Relaxed crystal structures

ZrAs2O5 (C2/m), relaxed in r2SCAN+rVV10:
{"group": "C2/m", "cell": {"a": 5.365, "b": 5.228, "c": 7.224, "beta": 102.62}, "sites": [["Zr", "2a", 0, 0, 0], ["As", "4i", 0.3095, 0, 0.6646], ["O", "2c", 0, 0, 0.5], ["O", "8j", 0.2365, 0.2331, 0.8284]]}

ZrAs2O5 (Pbcn), relaxed in r2SCAN+rVV10:
{"group": "Pbcn", "cell": {"a": 6.936, "b": 10.561, "c": 6.224}, "sites": [["Zr", "4c", 0, 0.0665, 0.25], ["As", "8d", 0.3904, 0.1517, 0.9758], ["O", "4c", 0.5, 0.072, 0.75], ["O", "8d", 0.1572, 0.066, 0.9546], ["O", "8d", 0.179, 0.2071, 0.3451]]}

ZrAs2O5 (P2/c), relaxed in r2SCAN+rVV10:
{"group": "P2/c", "cell": {"a": 7.546, "b": 5.417, "c": 5.89, "beta": 111.88}, "sites": [["Zr", "2e", 0, 0.1947, 0.25], ["As", "4g", 0.6735, 0.285, 0.5491], ["O", "2f", 0.5, 0.3505, 0.25], ["O", "4g", 0.8056, 0.5584, 0.5683], ["O", "4g", 0.8453, 0.0952, 0.4783]]}

ZrAs2O5 (C2/c), relaxed in r2SCAN+rVV10:
{"group": "C2/c", "cell": {"a": 13.925, "b": 5.402, "c": 5.778, "beta": 93.12}, "sites": [["Zr", "4e", 0, 0.2044, 0.25], ["As", "8f", 0.1655, 0.2801, 0.722], ["O", "4d", 0.25, 0.25, 0.5], ["O", "8f", 0.1002, 0.5569, 0.653], ["O", "8f", 0.0751, 0.0931, 0.5701]]}

ZrAs2O5 (P1), relaxed in r2SCAN+rVV10:
{"group": "P1", "cell": {"a": 5.459, "b": 5.336, "c": 7.429, "alpha": 104.37, "beta": 80.29, "gamma": 90.67}, "sites": [["Zr", "1a", 0.25, 0.21, 0], ["Zr", "1a", 0.7444, 0.7602, 0.0055], ["As", "1a", 0.8111, 0.1255, 0.6717], ["As", "1a", 0.3034, 0.6005, 0.6665], ["As", "1a", 0.1677, 0.7333, 0.3101], ["As", "1a", 0.6618, 0.2706, 0.3236], ["O", "1a", 0.7287, 0.4534, 0.7901], ["O", "1a", 0.225, 0.3477, 0.777], ["O", "1a", 0.5989, -0.0004, 0.8392], ["O", "1a", 0.1061, 0.8409, 0.8455], ["O", "1a", 0.1176, 0.5118, 0.4682], ["O", "1a", 0.6232, 0.0663, 0.4855], ["O", "1a", 0.4331, 0.5608, 0.1367], ["O", "1a", 0.9755, 0.5698, 0.1441], ["O", "1a", 0.9272, 0.0913, 0.162], ["O", "1a", 0.464, 0.0686, 0.1791]]}

ZrAs2O5 (P21/c), relaxed in r2SCAN+rVV10:
{"group": "P2_1/c", "cell": {"a": 16.302, "b": 5.194, "c": 5.307, "beta": 102.55}, "sites": [["Zr", "4e", 0.9264, 0.0267, 0.1946], ["As", "4e", 0.7719, 0.9803, 0.6109], ["As", "4e", 0.5939, 0.0438, 0.7774], ["O", "4e", 0.99, 0.7577, 0.4926], ["O", "4e", 0.8566, 0.1662, 0.8206], ["O", "4e", 0.8287, 0.697, 0.7073], ["O", "4e", 0.6992, 0.9395, 0.8311], ["O", "4e", 0.602, 0.3366, 0.6008]]}

ZrAs2O5 (C2/c), relaxed in r2SCAN+rVV10:
{"group": "C2/c", "cell": {"a": 8.059, "b": 10.972, "c": 5.811, "beta": 117.56}, "sites": [["Zr", "4e", 0, 0.0861, 0.75], ["As", "8f", 0.3632, 0.1389, 0.394], ["O", "4e", 0.5, 0.0782, 0.25], ["O", "8f", 0.1499, 0.0614, 0.1593], ["O", "8f", 0.1741, 0.2126, 0.7367]]}

ZrAs2O5 (P21/c), relaxed in r2SCAN+rVV10:
{"group": "P2_1/c", "cell": {"a": 33.493, "b": 5.224, "c": 5.255, "beta": 94.12}, "sites": [["Zr", "4e", 0.958, 0.9628, 0.8144], ["Zr", "4e", 0.8887, 0.0284, 0.2707], ["As", "4e", 0.8152, 0.978, 0.752], ["As", "4e", 0.7296, 0.0411, 0.9948], ["As", "4e", 0.6308, 0.9407, 0.3324], ["As", "4e", 0.5402, 0.064, 0.2769], ["O", "4e", 0.989, 0.6553, 0.6743], ["O", "4e", 0.9297, 0.2384, 0.5518], ["O", "4e", 0.9173, 0.7544, 0.5339], ["O", "4e", 0.8562, 0.1621, 0.9208], ["O", "4e", 0.8416, 0.6934, 0.8247], ["O", "4e", 0.781, 0.9577, 1.0111], ["O", "4e", 0.73, 0.3382, 0.8169], ["O", "4e", 0.6456, 0.6726, 0.1443], ["O", "4e", 0.5787, 0.8421, 0.3264], ["O", "4e", 0.5603, 0.2064, 0.0046]]}

ZrAs2O5 (C2/c), relaxed in r2SCAN+rVV10:
{"group": "C2/c", "cell": {"a": 14.213, "b": 5.159, "c": 5.84, "beta": 92.26}, "sites": [["Zr", "4d", 0.25, 0.25, 0.5], ["As", "8f", 0.0841, 0.2348, 0.038], ["O", "4e", 0, 0.2927, 0.25], ["O", "8f", 0.1851, 0.0675, 0.1956], ["O", "8f", 0.138, 0.5349, 0.0704]]}

SnAs2O5 (C2/c), relaxed in r2SCAN+rVV10:
{"group": "C2/c", "cell": {"a": 14.012, "b": 5.01, "c": 5.873, "beta": 89.88}, "sites": [["Sn", "4d", 0.25, 0.25, 0.5], ["As", "8f", 0.0895, 0.2446, 0.0368], ["O", "4e", 0, 0.2554, 0.25], ["O", "8f", 0.1939, 0.0869, 0.1907], ["O", "8f", 0.1291, 0.5712, 0.0875]]}

SnAs2O5 (P2/c), relaxed in r2SCAN+rVV10:
{"group": "P2/c", "cell": {"a": 7.508, "b": 5.352, "c": 5.811, "beta": 111.8}, "sites": [["Sn", "2e", 0, 0.1801, 0.25], ["As", "4g", 0.6787, 0.3017, 0.5578], ["O", "2f", 0.5, 0.3425, 0.25], ["O", "4g", 0.806, 0.5742, 0.5452], ["O", "4g", 0.8494, 0.0988, 0.4855]]}

ZrAs2O5 (P-1), relaxed in r2SCAN+rVV10:
{"group": "P-1", "cell": {"a": 4.865, "b": 6.229, "c": 7.975, "alpha": 71.5, "beta": 75.89, "gamma": 68.68}, "sites": [["Zr", "2i", 0.1697, 0.233, 0.4333], ["As", "2i", 0.1937, 0.7338, 0.8638], ["As", "2i", 0.4382, 0.7464, 0.2463], ["O", "2i", 0.0424, 0.9427, 0.6661], ["O", "2i", 0.1989, 0.5867, 0.4016], ["O", "2i", 0.2088, 0.5021, 0.7601], ["O", "2i", 0.4289, 0.2969, 0.1828], ["O", "2i", 0.4871, 0.141, 0.5964]]}
